Relaxed structures from a DFT study of MeOH adsorbed on bare anatase TiO2(101)

They can include metastable forms and reference structures, such as a clean host or a free molecule. Learned potentials proposed many of the starting structures, and made any amorphous part.

A slab (CH4O97Ti48), relaxed in r2SCAN+rVV10 with the first 36 atoms held:
150
Lattice="11.3252 0 0 0 10.2475 0 0 0 30" pbc="T T F"
O 3.773 1.525 5
O 7.548 1.525 5
O 11.323 1.525 5
O 1.885 6.649 5
O 5.661 6.649 5
O 9.436 6.649 5
O 1.886 3.627 5.66
O 5.661 3.627 5.66
O 9.436 3.627 5.66
O 3.773 8.751 5.66
O 7.548 8.751 5.66
O 11.323 8.751 5.66
Ti 3.774 3.12 5.878
Ti 7.549 3.12 5.878
Ti 11.324 3.12 5.878
Ti 1.886 8.243 5.878
Ti 5.661 8.243 5.878
Ti 9.436 8.243 5.878
Ti 3.773 0.345 6.408
Ti 7.548 0.345 6.408
Ti 11.323 0.345 6.408
O 3.773 5.083 6.402
O 7.548 5.083 6.402
O 11.323 5.083 6.402
Ti 1.885 5.469 6.408
Ti 5.66 5.469 6.408
Ti 9.435 5.469 6.408
O 1.886 10.207 6.402
O 5.661 10.207 6.402
O 9.436 10.207 6.402
O 3.773 2.171 7.378
O 7.549 2.171 7.378
O 11.324 2.171 7.378
O 1.886 7.295 7.378
O 5.661 7.295 7.378
O 9.436 7.295 7.378
O 3.773 10.165 8.449
O 7.548 10.167 8.449
O 11.324 10.167 8.45
O 1.884 5.038 8.452
O 5.662 5.038 8.452
O 9.436 5.035 8.46
Ti 3.773 1.672 9.32
Ti 7.549 1.673 9.318
Ti 11.322 1.672 9.319
Ti 1.886 6.792 9.322
Ti 5.661 6.792 9.322
Ti 9.437 6.779 9.321
O 1.885 2.071 9.371
O 5.661 2.071 9.37
O 9.436 2.071 9.373
O 3.773 7.192 9.369
O 7.549 7.189 9.37
O 11.323 7.189 9.371
O 3.773 3.565 9.949
O 1.885 8.688 9.938
O 5.661 8.688 9.937
O 9.436 8.688 9.932
O 7.549 3.564 9.953
O 11.323 3.564 9.952
Ti 9.436 3.947 10.018
Ti 1.885 3.952 9.993
Ti 5.661 3.952 9.994
Ti 3.773 9.074 9.985
Ti 7.552 9.069 9.983
Ti 11.32 9.071 9.985
O 3.774 0.609 10.84
O 7.553 0.61 10.843
O 11.318 0.611 10.844
O 1.888 5.733 10.845
O 5.66 5.732 10.845
O 9.437 5.729 10.852
O 7.553 8.652 11.946
O 11.319 8.653 11.948
O 1.88 3.529 11.965
O 5.665 3.529 11.966
O 9.436 3.518 11.992
O 3.773 8.654 11.953
Ti 3.773 0.192 12.805
Ti 7.55 0.198 12.795
Ti 11.321 0.196 12.801
Ti 1.887 5.311 12.817
Ti 5.66 5.311 12.818
Ti 9.438 5.287 12.823
O 1.885 0.582 12.854
O 5.661 0.582 12.854
O 9.435 0.575 12.879
O 3.774 5.694 12.863
O 7.551 5.692 12.858
O 11.323 5.693 12.86
O 3.773 2.072 13.429
O 1.887 7.193 13.424
O 5.66 7.193 13.422
O 9.436 7.191 13.432
O 7.548 2.063 13.461
O 11.322 2.063 13.463
Ti 1.886 2.471 13.488
Ti 5.66 2.471 13.49
Ti 3.774 7.596 13.476
Ti 7.553 7.584 13.461
Ti 11.32 7.587 13.466
Ti 9.436 2.458 13.563
O 0.012 9.343 14.333
O 3.772 9.348 14.342
O 7.533 9.34 14.33
O 1.886 4.23 14.359
O 5.667 4.231 14.36
O 9.437 4.231 14.378
O 1.911 1.987 15.43
O 5.634 1.988 15.432
O 0.006 7.099 15.416
O 3.775 7.098 15.428
O 7.535 7.095 15.417
O 9.432 1.985 15.501
Ti 7.55 8.955 16.326
Ti 11.314 8.952 16.346
O 9.435 9.345 16.321
Ti 1.885 3.813 16.403
Ti 5.672 3.814 16.405
Ti 9.442 3.786 16.418
O 0.001 4.203 16.408
O 3.778 4.203 16.41
O 7.555 4.204 16.418
Ti 3.77 8.924 16.387
O 1.889 9.319 16.369
O 5.653 9.314 16.372
Ti 1.895 1.028 16.92
Ti 5.647 1.029 16.923
Ti 3.777 6.154 16.93
Ti 7.562 6.176 16.93
Ti 11.319 6.17 16.923
O 0.02 0.53 17.126
O 7.522 0.529 17.101
Ti 9.429 1.014 17.074
O 3.771 0.513 17.17
O 1.884 5.659 17.16
O 5.671 5.664 17.163
O 9.441 5.664 17.158
O 1.879 2.626 17.808
O 5.667 2.627 17.807
O 3.769 7.756 17.805
O 7.619 7.798 17.787
O 11.286 7.785 17.786
O 9.458 2.656 17.866
H 9.025 9.328 18.929
O 9.348 10.238 19.021
H 11.222 9.602 19.681
C 10.425 0.04 19.973
H 10.789 1.064 19.973
H 10.044 10.031 20.962

A slab (CH4O97Ti48), relaxed in r2SCAN+rVV10 with the first 36 atoms held:
150
Lattice="11.3252 0 0 0 10.2475 0 0 0 30" pbc="T T F"
O 3.773 1.525 5
O 7.548 1.525 5
O 11.323 1.525 5
O 1.885 6.649 5
O 5.661 6.649 5
O 9.436 6.649 5
O 1.886 3.627 5.66
O 5.661 3.627 5.66
O 9.436 3.627 5.66
O 3.773 8.751 5.66
O 7.548 8.751 5.66
O 11.323 8.751 5.66
Ti 3.774 3.12 5.878
Ti 7.549 3.12 5.878
Ti 11.324 3.12 5.878
Ti 1.886 8.243 5.878
Ti 5.661 8.243 5.878
Ti 9.436 8.243 5.878
Ti 3.773 0.345 6.408
Ti 7.548 0.345 6.408
Ti 11.323 0.345 6.408
O 3.773 5.083 6.402
O 7.548 5.083 6.402
O 11.323 5.083 6.402
Ti 1.885 5.469 6.408
Ti 5.66 5.469 6.408
Ti 9.435 5.469 6.408
O 1.886 10.207 6.402
O 5.661 10.207 6.402
O 9.436 10.207 6.402
O 3.773 2.171 7.378
O 7.549 2.171 7.378
O 11.324 2.171 7.378
O 1.886 7.295 7.378
O 5.661 7.295 7.378
O 9.436 7.295 7.378
O 3.774 10.167 8.45
O 7.548 10.165 8.449
O 11.323 10.167 8.449
O 1.885 5.035 8.46
O 5.659 5.038 8.452
O 9.437 5.038 8.452
Ti -0.001 1.673 9.318
Ti 3.772 1.672 9.319
Ti 7.548 1.672 9.32
Ti 1.887 6.779 9.321
Ti 5.661 6.792 9.322
Ti 9.436 6.792 9.322
O 1.885 2.071 9.373
O 5.66 2.072 9.37
O 9.436 2.071 9.37
O 0 7.189 9.37
O 3.773 7.189 9.371
O 7.548 7.192 9.369
O 7.548 3.565 9.949
O 1.886 8.688 9.932
O 5.66 8.688 9.938
O 9.436 8.688 9.937
O 3.772 3.564 9.952
O 11.324 3.564 9.953
Ti 1.886 3.947 10.018
Ti 5.66 3.952 9.993
Ti 9.436 3.952 9.994
Ti 0.002 9.069 9.983
Ti 3.77 9.071 9.985
Ti 7.549 9.074 9.985
O 0.003 0.61 10.843
O 3.768 0.611 10.844
O 7.549 0.609 10.84
O 5.663 5.733 10.845
O 9.435 5.733 10.845
O 1.887 5.729 10.852
O 0.003 8.652 11.946
O 3.769 8.653 11.948
O 1.886 3.518 11.992
O 5.655 3.529 11.965
O 9.44 3.529 11.966
O 7.549 8.654 11.953
Ti 0 0.198 12.795
Ti 3.771 0.196 12.801
Ti 7.548 0.192 12.805
Ti 1.887 5.287 12.823
Ti 5.662 5.311 12.817
Ti 9.435 5.311 12.818
O 1.885 0.575 12.879
O 5.66 0.582 12.854
O 9.436 0.582 12.855
O 0 5.692 12.858
O 3.772 5.693 12.86
O 7.549 5.694 12.863
O 7.548 2.072 13.428
O 1.886 7.191 13.432
O 5.662 7.193 13.424
O 9.435 7.193 13.422
O 3.772 2.063 13.463
O 11.323 2.063 13.461
Ti 5.661 2.471 13.488
Ti 9.435 2.471 13.49
Ti 0.003 7.584 13.461
Ti 3.769 7.587 13.466
Ti 7.549 7.596 13.476
Ti 1.885 2.457 13.563
O 3.787 9.343 14.333
O 7.547 9.348 14.342
O 11.308 9.34 14.329
O 1.887 4.231 14.378
O 5.661 4.23 14.359
O 9.442 4.231 14.36
O 5.687 1.987 15.43
O 9.409 1.988 15.432
O 3.781 7.099 15.416
O 7.55 7.098 15.428
O 11.31 7.095 15.416
O 1.881 1.985 15.501
Ti -0.001 8.955 16.325
Ti 3.764 8.953 16.345
O 1.884 9.345 16.321
Ti 1.891 3.786 16.419
Ti 5.66 3.813 16.403
Ti 9.447 3.814 16.405
O 0.005 4.204 16.419
O 3.776 4.203 16.408
O 7.552 4.203 16.41
Ti 7.545 8.924 16.387
O 5.664 9.319 16.37
O 9.428 9.314 16.372
Ti 5.67 1.028 16.92
Ti 9.422 1.029 16.923
Ti 0.012 6.176 16.93
Ti 3.768 6.171 16.924
Ti 7.552 6.154 16.93
O 3.795 0.53 17.124
O 11.297 0.529 17.101
Ti 1.878 1.013 17.074
O 7.546 0.513 17.17
O 1.891 5.664 17.159
O 5.659 5.659 17.16
O 9.446 5.664 17.163
O 5.654 2.626 17.808
O 9.442 2.627 17.807
O 0.068 7.798 17.786
O 3.735 7.785 17.787
O 7.544 7.756 17.805
O 1.908 2.655 17.866
H 1.486 9.323 18.93
O 1.803 10.234 19.019
H 3.68 9.613 19.685
C 2.877 0.044 19.974
H 3.232 1.071 19.972
H 2.496 10.033 20.962

A slab (CH4O97Ti48), relaxed in r2SCAN+rVV10 with the first 36 atoms held:
150
Lattice="11.3252 0 0 0 10.2475 0 0 0 30" pbc="T T F"
O 3.773 1.525 5
O 7.548 1.525 5
O 11.323 1.525 5
O 1.885 6.649 5
O 5.661 6.649 5
O 9.436 6.649 5
O 1.886 3.627 5.66
O 5.661 3.627 5.66
O 9.436 3.627 5.66
O 3.773 8.751 5.66
O 7.548 8.751 5.66
O 11.323 8.751 5.66
Ti 3.774 3.12 5.878
Ti 7.549 3.12 5.878
Ti 11.324 3.12 5.878
Ti 1.886 8.243 5.878
Ti 5.661 8.243 5.878
Ti 9.436 8.243 5.878
Ti 3.773 0.345 6.408
Ti 7.548 0.345 6.408
Ti 11.323 0.345 6.408
O 3.773 5.083 6.402
O 7.548 5.083 6.402
O 11.323 5.083 6.402
Ti 1.885 5.469 6.408
Ti 5.66 5.469 6.408
Ti 9.435 5.469 6.408
O 1.886 10.207 6.402
O 5.661 10.207 6.402
O 9.436 10.207 6.402
O 3.773 2.171 7.378
O 7.549 2.171 7.378
O 11.324 2.171 7.378
O 1.886 7.295 7.378
O 5.661 7.295 7.378
O 9.436 7.295 7.378
O 3.774 10.167 8.45
O 7.548 10.165 8.449
O 11.323 10.167 8.449
O 1.885 5.035 8.46
O 5.659 5.038 8.452
O 9.437 5.038 8.452
Ti -0.001 1.673 9.318
Ti 3.772 1.672 9.319
Ti 7.548 1.672 9.32
Ti 1.887 6.779 9.321
Ti 5.661 6.792 9.322
Ti 9.436 6.792 9.322
O 1.885 2.071 9.373
O 5.66 2.072 9.37
O 9.437 2.072 9.371
O 0 7.189 9.37
O 3.773 7.19 9.371
O 7.548 7.192 9.369
O 7.548 3.565 9.949
O 1.886 8.688 9.932
O 5.66 8.688 9.938
O 9.437 8.688 9.937
O 3.773 3.564 9.952
O 11.324 3.564 9.953
Ti 1.886 3.947 10.018
Ti 5.66 3.952 9.993
Ti 9.436 3.952 9.994
Ti 0.002 9.069 9.983
Ti 3.77 9.071 9.985
Ti 7.549 9.074 9.985
O 0.003 0.61 10.843
O 3.768 0.611 10.843
O 7.549 0.609 10.84
O 5.663 5.733 10.845
O 9.435 5.733 10.845
O 1.887 5.729 10.852
O 0.003 8.652 11.946
O 3.769 8.653 11.948
O 1.886 3.518 11.992
O 5.655 3.529 11.965
O 9.44 3.529 11.966
O 7.549 8.654 11.953
Ti 0 0.198 12.795
Ti 3.771 0.196 12.801
Ti 7.548 0.192 12.805
Ti 1.887 5.287 12.823
Ti 5.663 5.311 12.817
Ti 9.435 5.311 12.818
O 1.885 0.576 12.879
O 5.66 0.583 12.853
O 9.437 0.582 12.855
O 0.001 5.692 12.858
O 3.773 5.693 12.86
O 7.549 5.694 12.863
O 7.548 2.072 13.429
O 1.886 7.192 13.432
O 5.662 7.193 13.424
O 9.435 7.193 13.423
O 3.772 2.063 13.463
O 11.323 2.063 13.461
Ti 5.661 2.471 13.488
Ti 9.435 2.471 13.49
Ti 0.004 7.584 13.461
Ti 3.77 7.587 13.466
Ti 7.549 7.596 13.476
Ti 1.886 2.458 13.562
O 3.788 9.344 14.333
O 7.547 9.349 14.342
O 11.309 9.34 14.33
O 1.887 4.232 14.378
O 5.661 4.23 14.359
O 9.443 4.231 14.36
O 5.686 1.987 15.43
O 9.409 1.988 15.432
O 3.78 7.099 15.416
O 7.551 7.098 15.428
O 11.311 7.096 15.417
O 1.882 1.985 15.501
Ti 0.001 8.956 16.326
Ti 3.764 8.953 16.345
O 1.885 9.346 16.322
Ti 1.892 3.787 16.418
Ti 5.66 3.813 16.403
Ti 9.447 3.815 16.405
O 0.005 4.205 16.418
O 3.776 4.203 16.407
O 7.553 4.203 16.41
Ti 7.546 8.924 16.387
O 5.664 9.32 16.369
O 9.428 9.314 16.371
Ti 5.67 1.028 16.92
Ti 9.423 1.03 16.923
Ti 0.013 6.177 16.931
Ti 3.769 6.171 16.923
Ti 7.552 6.155 16.93
O 3.795 0.531 17.126
O 11.297 0.529 17.102
Ti 1.879 1.015 17.075
O 7.547 0.514 17.17
O 1.891 5.665 17.158
O 5.66 5.659 17.16
O 9.446 5.665 17.163
O 5.655 2.627 17.808
O 9.443 2.628 17.807
O 0.068 7.799 17.787
O 3.738 7.785 17.786
O 7.544 7.757 17.805
O 1.908 2.657 17.866
H 1.467 9.336 18.938
O 1.798 10.244 19.023
H 3.673 9.603 19.675
C 2.88 0.043 19.971
H 3.247 1.067 19.966
H 2.504 10.038 20.962
